Relaxed surfaces of CdW2Rb4F6O6 (R-3m)

Miller indices refer to the conventional cell with roughly a = 5.9 Å, c = 28.3 Å. A slab's termination, or an adsorbate's site, needn't be the most stable one. Unless it was free, the lattice is the bulk crystal's, which may come from another functional.

A (0001) slab (1 Cd, 6 F, 6 O, 4 Rb and 2 W atoms), relaxed in r2SCAN+rVV10:
19
Lattice="5.9784 0 0 -2.9892 5.1774 0 0 0 24.1398" pbc="T T F"
Rb 0 0 8.079
O 2.989 0.144 8.607
O 1.62 2.517 8.607
O 4.359 2.517 8.607
W 2.989 1.726 9.357
Rb 0 3.452 10.72
F 1.643 0.949 10.891
F 4.335 0.949 10.891
F 2.989 3.28 10.891
Cd 0 0 12.07
F 0 1.897 13.248
F -1.346 4.229 13.248
F 1.346 4.229 13.248
Rb 2.989 1.726 13.419
W 0 3.452 14.783
O -1.37 2.661 15.532
O 1.37 2.661 15.532
O 0 5.033 15.532
Rb 0 0 16.06
